Relaxed surfaces of ScTi5N2C4 (P-3m1)

Miller indices refer to the conventional cell with roughly a = 3.1 Å, c = 15.0 Å. A slab's termination, or an adsorbate's site, needn't be the most stable one. Unless it was free, the lattice is the bulk crystal's, which may come from another functional.

A (10-14) slab (16 C, 8 N, 4 Sc and 20 Ti atoms), relaxed in r2SCAN:
48
Lattice="3.0692 0 0 0 18.3889 0 0 0 21.4982" pbc="T T F"
C 1.535 1.508 7.467
C 1.535 4.566 7.47
C 1.535 7.633 7.506
N 1.535 10.633 7.477
Sc 0 12.246 7.477
N 1.535 13.832 7.506
C 1.535 16.835 7.471
Ti 0 3.028 7.586
Ti 0 6.065 7.598
Ti 0 9.101 7.628
Ti 0 15.343 7.613
Ti 0 18.371 7.583
N 0 9.116 9.617
Ti 1.535 1.503 9.681
C 0 3.032 9.664
Ti 1.535 4.534 9.686
C 0 6.092 9.678
Ti 1.535 7.546 9.676
Sc 1.535 10.729 9.665
N 0 12.287 9.654
Ti 1.535 13.826 9.676
C 0 15.304 9.65
Ti 1.535 16.865 9.689
C 0 18.367 9.66
C 1.535 1.506 11.838
Ti 0 3.008 11.809
C 1.535 4.569 11.848
Ti 0 6.047 11.822
N 1.535 7.586 11.845
Sc 0 9.144 11.833
Ti 0 12.327 11.822
C 1.535 13.781 11.821
Ti 0 15.339 11.812
C 1.535 16.842 11.834
Ti 0 18.37 11.818
N 1.535 10.757 11.881
Ti 1.535 1.502 13.915
Ti 1.535 4.53 13.886
Ti 1.535 10.772 13.87
Ti 1.535 13.808 13.901
Ti 1.535 16.845 13.912
C 0 3.038 14.027
N 0 6.042 13.992
Sc 1.535 7.627 14.021
N 0 9.24 14.021
C 0 12.24 13.992
C 0 15.307 14.028
C 0 18.365 14.031

A (10-14) slab with H added as an adsorbate (32 C, 1 H, 16 N, 8 Sc and 40 Ti atoms), relaxed in r2SCAN with the first 48 atoms held:
97
Lattice="6.1383 0 0 0 18.3889 0 0 0 21.4982" pbc="T T F"
C 1.535 1.508 6.217
C 4.604 1.508 6.217
C 1.535 4.566 6.22
C 4.604 4.566 6.22
N 1.535 10.633 6.227
N 4.604 10.633 6.227
Sc 0 12.246 6.227
Sc 3.069 12.246 6.227
C 1.535 16.835 6.221
C 4.604 16.835 6.221
Ti 0 3.028 6.336
Ti 3.069 3.028 6.336
Ti 0 6.065 6.348
Ti 3.069 6.065 6.348
C 1.535 7.633 6.256
C 4.604 7.633 6.256
N 1.535 13.832 6.256
N 4.604 13.832 6.256
Ti 0 18.371 6.333
Ti 3.069 18.371 6.333
Ti 0 9.101 6.378
Ti 3.069 9.101 6.378
Ti 0 15.343 6.363
Ti 3.069 15.343 6.363
Ti 1.535 1.503 8.431
Ti 4.604 1.503 8.431
C 0 3.032 8.414
C 3.069 3.032 8.414
Ti 1.535 4.534 8.436
Ti 4.604 4.534 8.436
C 0 6.092 8.428
C 3.069 6.092 8.428
Ti 1.535 7.546 8.426
Ti 4.604 7.546 8.426
N 0 9.116 8.367
N 3.069 9.116 8.367
Sc 1.535 10.729 8.415
Sc 4.604 10.729 8.415
N 0 12.287 8.404
N 3.069 12.287 8.404
Ti 1.535 13.826 8.426
Ti 4.604 13.826 8.426
C 0 15.304 8.4
C 3.069 15.304 8.4
Ti 1.535 16.865 8.439
Ti 4.604 16.865 8.439
C 0 18.367 8.41
C 3.069 18.367 8.41
Ti 3.069 3.027 10.546
Ti 3.069 15.321 10.549
C 1.532 1.505 10.597
C 4.607 1.505 10.597
Ti 0 3.019 10.556
C 1.535 4.572 10.596
C 4.603 4.572 10.596
Ti 0 6.054 10.565
Ti 3.069 6.054 10.566
N 1.535 7.588 10.594
N 4.603 7.588 10.594
Sc 0 9.144 10.581
Sc 3.069 9.144 10.582
N 1.535 10.754 10.629
N 4.604 10.754 10.629
Ti 0 12.323 10.566
Ti 3.069 12.321 10.568
C 1.535 13.777 10.569
C 4.603 13.777 10.569
Ti 0 15.328 10.561
C 1.531 16.842 10.594
C 4.607 16.842 10.594
Ti 0 18.369 10.573
Ti 3.069 18.368 10.568
Ti 1.53 4.545 12.631
Ti 4.608 4.545 12.631
Ti 1.533 10.769 12.619
Ti 4.605 10.769 12.619
Ti 1.532 13.793 12.648
Ti 4.606 13.793 12.648
Ti 1.565 1.536 12.65
Ti 4.573 1.536 12.65
N 0 6.044 12.745
N 3.069 6.043 12.747
C 0 12.234 12.746
C 3.069 12.237 12.743
Ti 1.564 16.806 12.65
Ti 4.575 16.806 12.65
C 3.069 3.04 12.772
C 0 3.051 12.775
Sc 1.535 7.63 12.77
Sc 4.604 7.63 12.77
N 0 9.24 12.771
N 3.069 9.24 12.771
C 0 15.294 12.775
C 3.069 15.303 12.781
C 0 18.361 12.84
C 3.069 18.366 12.773
H 0 0.074 13.954

A (10-14) slab with Cl added as an adsorbate (32 C, 1 Cl, 16 N, 8 Sc and 40 Ti atoms), relaxed in r2SCAN with the first 48 atoms held:
97
Lattice="6.1383 0 0 0 18.3889 0 0 0 21.4982" pbc="T T F"
C 1.535 1.508 6.217
C 4.604 1.508 6.217
C 1.535 4.566 6.22
C 4.604 4.566 6.22
N 1.535 10.633 6.227
N 4.604 10.633 6.227
Sc 0 12.246 6.227
Sc 3.069 12.246 6.227
C 1.535 16.835 6.221
C 4.604 16.835 6.221
Ti 0 3.028 6.336
Ti 3.069 3.028 6.336
Ti 0 6.065 6.348
Ti 3.069 6.065 6.348
C 1.535 7.633 6.256
C 4.604 7.633 6.256
N 1.535 13.832 6.256
N 4.604 13.832 6.256
Ti 0 18.371 6.333
Ti 3.069 18.371 6.333
Ti 0 9.101 6.378
Ti 3.069 9.101 6.378
Ti 0 15.343 6.363
Ti 3.069 15.343 6.363
Ti 1.535 1.503 8.431
Ti 4.604 1.503 8.431
C 0 3.032 8.414
C 3.069 3.032 8.414
Ti 1.535 4.534 8.436
Ti 4.604 4.534 8.436
C 0 6.092 8.428
C 3.069 6.092 8.428
Ti 1.535 7.546 8.426
Ti 4.604 7.546 8.426
N 0 9.116 8.367
N 3.069 9.116 8.367
Sc 1.535 10.729 8.415
Sc 4.604 10.729 8.415
N 0 12.287 8.404
N 3.069 12.287 8.404
Ti 1.535 13.826 8.426
Ti 4.604 13.826 8.426
C 0 15.304 8.4
C 3.069 15.304 8.4
Ti 1.535 16.865 8.439
Ti 4.604 16.865 8.439
C 0 18.367 8.41
C 3.069 18.367 8.41
C 1.534 1.506 10.584
C 4.604 1.506 10.584
Ti 0 3.006 10.552
Ti 3.069 3.011 10.559
C 1.539 4.569 10.593
C 4.599 4.569 10.593
Ti 0 6.059 10.607
Ti 3.069 6.07 10.6
N 1.537 7.583 10.604
N 4.601 7.583 10.604
Sc 0 9.124 10.597
Sc 3.069 9.116 10.622
N 1.54 10.762 10.626
N 4.598 10.762 10.626
Ti 0 12.332 10.564
Ti 3.069 12.322 10.578
C 1.534 13.783 10.567
C 4.604 13.783 10.567
Ti 0 15.344 10.561
Ti 3.069 15.342 10.56
C 1.534 16.843 10.582
C 4.604 16.843 10.582
Ti 0 18.371 10.565
Ti 3.069 18.372 10.565
Ti 1.531 4.534 12.628
Ti 4.607 4.534 12.628
N 0 5.988 12.631
Ti 1.52 10.775 12.617
Ti 4.618 10.775 12.617
Ti 1.535 13.811 12.649
Ti 4.603 13.811 12.649
Ti 1.534 1.506 12.662
Ti 4.604 1.506 12.662
N 0 9.326 12.691
C 0 12.252 12.732
C 3.069 12.254 12.723
Ti 1.535 16.848 12.661
Ti 4.603 16.848 12.661
C 0 3.035 12.768
C 3.069 3.032 12.764
N 3.069 6.051 12.757
N 3.069 9.239 12.802
C 0 15.312 12.771
C 3.069 15.312 12.773
C 0 18.366 12.777
C 3.069 18.366 12.778
Sc 1.503 7.641 12.972
Sc 4.636 7.641 12.972
Cl 0 7.594 15.142

A (10-14) slab with Cl added as an adsorbate (32 C, 1 Cl, 16 N, 8 Sc and 40 Ti atoms), relaxed in r2SCAN with the first 48 atoms held:
97
Lattice="6.1383 0 0 0 18.3889 0 0 0 21.4982" pbc="T T F"
C 1.535 1.508 6.217
C 4.604 1.508 6.217
C 1.535 4.566 6.22
C 4.604 4.566 6.22
N 1.535 10.633 6.227
N 4.604 10.633 6.227
Sc 0 12.246 6.227
Sc 3.069 12.246 6.227
C 1.535 16.835 6.221
C 4.604 16.835 6.221
Ti 0 3.028 6.336
Ti 3.069 3.028 6.336
Ti 0 6.065 6.348
Ti 3.069 6.065 6.348
C 1.535 7.633 6.256
C 4.604 7.633 6.256
N 1.535 13.832 6.256
N 4.604 13.832 6.256
Ti 0 18.371 6.333
Ti 3.069 18.371 6.333
Ti 0 9.101 6.378
Ti 3.069 9.101 6.378
Ti 0 15.343 6.363
Ti 3.069 15.343 6.363
Ti 1.535 1.503 8.431
Ti 4.604 1.503 8.431
C 0 3.032 8.414
C 3.069 3.032 8.414
Ti 1.535 4.534 8.436
Ti 4.604 4.534 8.436
C 0 6.092 8.428
C 3.069 6.092 8.428
Ti 1.535 7.546 8.426
Ti 4.604 7.546 8.426
N 0 9.116 8.367
N 3.069 9.116 8.367
Sc 1.535 10.729 8.415
Sc 4.604 10.729 8.415
N 0 12.287 8.404
N 3.069 12.287 8.404
Ti 1.535 13.826 8.426
Ti 4.604 13.826 8.426
C 0 15.304 8.4
C 3.069 15.304 8.4
Ti 1.535 16.865 8.439
Ti 4.604 16.865 8.439
C 0 18.367 8.41
C 3.069 18.367 8.41
C 1.535 1.508 10.586
C 4.604 1.508 10.585
Ti 0.001 3.011 10.558
Ti 3.068 3.011 10.558
C 1.535 4.573 10.599
C 4.604 4.571 10.592
Ti 0.011 6.062 10.599
Ti 3.058 6.062 10.599
N 1.535 7.581 10.561
N 4.604 7.588 10.605
Sc 0.011 9.125 10.604
Sc 3.058 9.125 10.604
N 1.535 10.76 10.633
N 4.604 10.76 10.628
Ti 0 12.326 10.575
Ti 3.069 12.326 10.575
C 1.535 13.782 10.568
C 4.604 13.782 10.569
Ti 0 15.342 10.562
Ti 3.069 15.342 10.562
C 1.535 16.843 10.582
C 4.604 16.843 10.583
Ti 0 18.372 10.567
Ti 3.07 18.372 10.567
Ti 1.535 4.541 12.641
Ti 4.604 4.542 12.629
Ti 1.535 10.776 12.627
Ti 4.604 10.761 12.62
Ti 1.535 1.509 12.664
Ti 4.604 1.51 12.663
N 3.083 6.032 12.694
N 6.124 6.032 12.694
C 0.001 12.249 12.73
C 3.068 12.249 12.73
Ti 1.535 13.811 12.651
Ti 4.604 13.808 12.651
Ti 1.535 16.848 12.662
Ti 4.604 16.848 12.662
C 0.001 3.038 12.769
C 3.068 3.038 12.769
Sc 4.604 7.634 12.825
N 3.084 9.27 12.75
N 6.124 9.27 12.75
C 0 15.311 12.773
C 3.069 15.311 12.773
C 0 18.367 12.778
C 3.069 18.367 12.778
Sc 1.535 7.649 13.048
Cl 1.535 7.54 15.42

A (10-14) slab (32 C, 16 N, 8 Sc and 40 Ti atoms), relaxed in HSE06+D4 with the first 48 atoms held:
96
Lattice="6.1383 0 0 0 18.3889 0 0 0 21.4982" pbc="T T F"
C 1.535 1.508 6.217
C 4.604 1.508 6.217
C 1.535 4.566 6.22
C 4.604 4.566 6.22
N 1.535 10.633 6.227
N 4.604 10.633 6.227
Sc 0 12.246 6.227
Sc 3.069 12.246 6.227
C 1.535 16.835 6.221
C 4.604 16.835 6.221
Ti 0 3.028 6.336
Ti 3.069 3.028 6.336
Ti 0 6.065 6.348
Ti 3.069 6.065 6.348
C 1.535 7.633 6.256
C 4.604 7.633 6.256
N 1.535 13.832 6.256
N 4.604 13.832 6.256
Ti 0 18.371 6.333
Ti 3.069 18.371 6.333
Ti 0 9.101 6.378
Ti 3.069 9.101 6.378
Ti 0 15.343 6.363
Ti 3.069 15.343 6.363
Ti 1.535 1.503 8.431
Ti 4.604 1.503 8.431
C 0 3.032 8.414
C 3.069 3.032 8.414
Ti 1.535 4.534 8.436
Ti 4.604 4.534 8.436
C 0 6.092 8.428
C 3.069 6.092 8.428
Ti 1.535 7.546 8.426
Ti 4.604 7.546 8.426
N 0 9.116 8.367
N 3.069 9.116 8.367
Sc 1.535 10.729 8.415
Sc 4.604 10.729 8.415
N 0 12.287 8.404
N 3.069 12.287 8.404
Ti 1.535 13.826 8.426
Ti 4.604 13.826 8.426
C 0 15.304 8.4
C 3.069 15.304 8.4
Ti 1.535 16.865 8.439
Ti 4.604 16.865 8.439
C 0 18.367 8.41
C 3.069 18.367 8.41
Ti 0 3.006 10.529
Ti 3.069 3.006 10.529
Ti 0 6.045 10.542
Ti 3.069 6.045 10.542
Ti 0 12.332 10.538
Ti 3.069 12.332 10.538
C 1.535 13.782 10.534
C 4.604 13.782 10.534
Ti 0 15.341 10.53
Ti 3.069 15.341 10.53
Ti 0 18.369 10.537
Ti 3.069 18.369 10.537
C 1.535 1.504 10.556
C 4.604 1.504 10.556
C 1.535 4.569 10.565
C 4.604 4.569 10.565
N 1.535 7.586 10.554
N 4.604 7.586 10.554
Sc 0 9.145 10.551
Sc 3.069 9.145 10.551
N 1.535 10.763 10.598
N 4.604 10.763 10.598
C 1.535 16.84 10.551
C 4.604 16.84 10.551
Ti 1.535 1.496 12.608
Ti 4.604 1.496 12.608
Ti 1.535 4.52 12.579
Ti 4.604 4.52 12.579
Ti 1.535 10.784 12.563
Ti 4.604 10.784 12.563
Ti 1.535 13.819 12.593
Ti 4.604 13.819 12.593
Ti 1.535 16.848 12.606
Ti 4.604 16.848 12.606
C 0 3.042 12.718
C 3.069 3.042 12.718
N 0 6.045 12.678
N 3.069 6.045 12.678
Sc 1.535 7.625 12.711
Sc 4.604 7.625 12.711
N 0 9.238 12.712
N 3.069 9.238 12.712
C 0 12.232 12.68
C 3.069 12.232 12.68
C 0 15.299 12.719
C 3.069 15.299 12.719
C 0 18.364 12.722
C 3.069 18.364 12.722

A (10-14) slab with H added as an adsorbate (32 C, 1 H, 16 N, 8 Sc and 40 Ti atoms), relaxed in HSE06+D4 with the first 48 atoms held:
97
Lattice="6.1383 0 0 0 18.3889 0 0 0 21.4982" pbc="T T F"
C 1.535 1.508 6.217
C 4.604 1.508 6.217
C 1.535 4.566 6.22
C 4.604 4.566 6.22
N 1.535 10.633 6.227
N 4.604 10.633 6.227
Sc 0 12.246 6.227
Sc 3.069 12.246 6.227
C 1.535 16.835 6.221
C 4.604 16.835 6.221
Ti 0 3.028 6.336
Ti 3.069 3.028 6.336
Ti 0 6.065 6.348
Ti 3.069 6.065 6.348
C 1.535 7.633 6.256
C 4.604 7.633 6.256
N 1.535 13.832 6.256
N 4.604 13.832 6.256
Ti 0 18.371 6.333
Ti 3.069 18.371 6.333
Ti 0 9.101 6.378
Ti 3.069 9.101 6.378
Ti 0 15.343 6.363
Ti 3.069 15.343 6.363
Ti 1.535 1.503 8.431
Ti 4.604 1.503 8.431
C 0 3.032 8.414
C 3.069 3.032 8.414
Ti 1.535 4.534 8.436
Ti 4.604 4.534 8.436
C 0 6.092 8.428
C 3.069 6.092 8.428
Ti 1.535 7.546 8.426
Ti 4.604 7.546 8.426
N 0 9.116 8.367
N 3.069 9.116 8.367
Sc 1.535 10.729 8.415
Sc 4.604 10.729 8.415
N 0 12.287 8.404
N 3.069 12.287 8.404
Ti 1.535 13.826 8.426
Ti 4.604 13.826 8.426
C 0 15.304 8.4
C 3.069 15.304 8.4
Ti 1.535 16.865 8.439
Ti 4.604 16.865 8.439
C 0 18.367 8.41
C 3.069 18.367 8.41
Ti 0 3.018 10.525
Ti 3.069 3.026 10.515
Ti 0 6.052 10.534
Ti 3.069 6.052 10.536
Sc 0 9.145 10.549
Sc 3.069 9.145 10.55
Ti 0 12.329 10.531
Ti 3.069 12.327 10.534
C 1.536 13.777 10.533
C 4.603 13.777 10.533
Ti 0 15.33 10.528
Ti 3.069 15.321 10.516
Ti 0 18.368 10.545
Ti 3.069 18.366 10.537
C 1.532 1.504 10.563
C 4.607 1.504 10.563
C 1.535 4.572 10.562
C 4.603 4.572 10.562
N 1.535 7.587 10.554
N 4.603 7.587 10.554
N 1.535 10.76 10.595
N 4.603 10.76 10.595
C 1.53 16.841 10.558
C 4.608 16.841 10.558
Ti 1.569 1.532 12.591
Ti 4.57 1.532 12.591
Ti 1.528 4.536 12.573
Ti 4.61 4.536 12.573
Ti 1.533 10.782 12.562
Ti 4.605 10.782 12.562
Ti 1.531 13.802 12.589
Ti 4.607 13.802 12.589
Ti 1.566 16.806 12.592
Ti 4.573 16.806 12.592
C 3.069 3.039 12.712
C 0 3.055 12.716
N 0 6.046 12.682
N 3.069 6.046 12.683
Sc 1.535 7.628 12.708
Sc 4.604 7.628 12.708
N 0 9.24 12.71
N 3.069 9.239 12.709
C 0 12.228 12.685
C 3.069 12.23 12.681
C 0 15.287 12.719
C 3.069 15.3 12.724
C 3.069 18.367 12.714
C 0 18.359 12.777
H 0 0.115 13.884

A (10-14) slab with Cl added as an adsorbate (32 C, 1 Cl, 16 N, 8 Sc and 40 Ti atoms), relaxed in HSE06+D4 with the first 48 atoms held:
97
Lattice="6.1383 0 0 0 18.3889 0 0 0 21.4982" pbc="T T F"
C 1.535 1.508 6.217
C 4.604 1.508 6.217
C 1.535 4.566 6.22
C 4.604 4.566 6.22
N 1.535 10.633 6.227
N 4.604 10.633 6.227
Sc 0 12.246 6.227
Sc 3.069 12.246 6.227
C 1.535 16.835 6.221
C 4.604 16.835 6.221
Ti 0 3.028 6.336
Ti 3.069 3.028 6.336
Ti 0 6.065 6.348
Ti 3.069 6.065 6.348
C 1.535 7.633 6.256
C 4.604 7.633 6.256
N 1.535 13.832 6.256
N 4.604 13.832 6.256
Ti 0 18.371 6.333
Ti 3.069 18.371 6.333
Ti 0 9.101 6.378
Ti 3.069 9.101 6.378
Ti 0 15.343 6.363
Ti 3.069 15.343 6.363
Ti 1.535 1.503 8.431
Ti 4.604 1.503 8.431
C 0 3.032 8.414
C 3.069 3.032 8.414
Ti 1.535 4.534 8.436
Ti 4.604 4.534 8.436
C 0 6.092 8.428
C 3.069 6.092 8.428
Ti 1.535 7.546 8.426
Ti 4.604 7.546 8.426
N 0 9.116 8.367
N 3.069 9.116 8.367
Sc 1.535 10.729 8.415
Sc 4.604 10.729 8.415
N 0 12.287 8.404
N 3.069 12.287 8.404
Ti 1.535 13.826 8.426
Ti 4.604 13.826 8.426
C 0 15.304 8.4
C 3.069 15.304 8.4
Ti 1.535 16.865 8.439
Ti 4.604 16.865 8.439
C 0 18.367 8.41
C 3.069 18.367 8.41
C 1.534 1.505 10.55
C 4.604 1.505 10.55
Ti 0 3 10.522
Ti 3.069 3.006 10.529
Ti 0 12.343 10.529
Ti 3.069 12.33 10.547
C 1.534 13.786 10.53
C 4.604 13.786 10.53
Ti 0 15.348 10.529
Ti 3.069 15.346 10.526
C 1.534 16.843 10.547
C 4.604 16.843 10.547
Ti 0 18.37 10.533
Ti 3.069 18.371 10.532
C 1.54 4.57 10.558
C 4.598 4.57 10.558
Ti 0 6.054 10.578
Ti 3.069 6.064 10.573
N 1.536 7.583 10.563
N 4.603 7.583 10.563
Sc 0 9.127 10.563
Sc 3.069 9.119 10.591
N 1.54 10.771 10.591
N 4.598 10.771 10.591
Ti 1.534 1.498 12.604
Ti 4.604 1.498 12.604
Ti 1.529 4.52 12.57
Ti 4.61 4.52 12.57
N 0 5.981 12.568
N 0 9.337 12.63
Ti 1.515 10.791 12.558
Ti 4.623 10.791 12.558
Ti 1.535 13.827 12.591
Ti 4.603 13.827 12.591
Ti 1.536 16.853 12.602
Ti 4.602 16.853 12.602
C 0 3.038 12.707
C 3.069 3.036 12.703
N 3.069 6.054 12.685
N 3.069 9.233 12.736
C 0 12.244 12.668
C 3.069 12.246 12.658
C 0 15.302 12.71
C 3.069 15.303 12.713
C 0 18.364 12.717
C 3.069 18.363 12.717
Sc 1.507 7.641 12.895
Sc 4.632 7.641 12.895
Cl 0 7.597 15.05

A (10-14) slab with Cl added as an adsorbate (32 C, 1 Cl, 16 N, 8 Sc and 40 Ti atoms), relaxed in HSE06+D4 with the first 48 atoms held:
97
Lattice="6.1383 0 0 0 18.3889 0 0 0 21.4982" pbc="T T F"
C 1.535 1.508 6.217
C 4.604 1.508 6.217
C 1.535 4.566 6.22
C 4.604 4.566 6.22
N 1.535 10.633 6.227
N 4.604 10.633 6.227
Sc 0 12.246 6.227
Sc 3.069 12.246 6.227
C 1.535 16.835 6.221
C 4.604 16.835 6.221
Ti 0 3.028 6.336
Ti 3.069 3.028 6.336
Ti 0 6.065 6.348
Ti 3.069 6.065 6.348
C 1.535 7.633 6.256
C 4.604 7.633 6.256
N 1.535 13.832 6.256
N 4.604 13.832 6.256
Ti 0 18.371 6.333
Ti 3.069 18.371 6.333
Ti 0 9.101 6.378
Ti 3.069 9.101 6.378
Ti 0 15.343 6.363
Ti 3.069 15.343 6.363
Ti 1.535 1.503 8.431
Ti 4.604 1.503 8.431
C 0 3.032 8.414
C 3.069 3.032 8.414
Ti 1.535 4.534 8.436
Ti 4.604 4.534 8.436
C 0 6.092 8.428
C 3.069 6.092 8.428
Ti 1.535 7.546 8.426
Ti 4.604 7.546 8.426
N 0 9.116 8.367
N 3.069 9.116 8.367
Sc 1.535 10.729 8.415
Sc 4.604 10.729 8.415
N 0 12.287 8.404
N 3.069 12.287 8.404
Ti 1.535 13.826 8.426
Ti 4.604 13.826 8.426
C 0 15.304 8.4
C 3.069 15.304 8.4
Ti 1.535 16.865 8.439
Ti 4.604 16.865 8.439
C 0 18.367 8.41
C 3.069 18.367 8.41
Ti 0.001 3.006 10.528
Ti 3.068 3.006 10.528
N 1.535 7.582 10.527
Ti 0 12.334 10.541
Ti 3.069 12.334 10.541
C 1.535 13.784 10.531
C 4.604 13.784 10.532
Ti 0 15.346 10.529
Ti 3.07 15.346 10.529
C 1.535 16.843 10.547
C 4.604 16.843 10.547
Ti 0 18.372 10.533
Ti 3.07 18.372 10.533
C 1.535 1.507 10.551
C 4.604 1.507 10.551
C 1.535 4.573 10.565
C 4.604 4.571 10.557
Ti 0.011 6.057 10.571
Ti 3.058 6.057 10.571
N 4.604 7.588 10.562
Sc 0.011 9.128 10.571
Sc 3.058 9.128 10.571
N 1.535 10.768 10.597
N 4.604 10.768 10.592
Ti 1.535 1.502 12.606
Ti 4.604 1.502 12.604
Ti 1.535 4.525 12.584
Ti 4.604 4.531 12.571
N 3.087 6.032 12.625
N 6.12 6.032 12.625
Ti 1.535 10.794 12.569
Ti 4.604 10.771 12.561
Ti 1.535 13.826 12.593
Ti 4.604 13.823 12.592
Ti 1.535 16.854 12.603
Ti 4.604 16.853 12.603
C 0.002 3.043 12.707
C 3.067 3.043 12.707
N 3.089 9.272 12.687
N 6.119 9.272 12.687
C 0.003 12.239 12.666
C 3.067 12.239 12.666
C 0 15.301 12.712
C 3.069 15.301 12.712
C 0 18.365 12.717
C 3.069 18.365 12.717
Sc 4.604 7.635 12.762
Sc 1.535 7.649 12.959
Cl 1.535 7.53 15.324
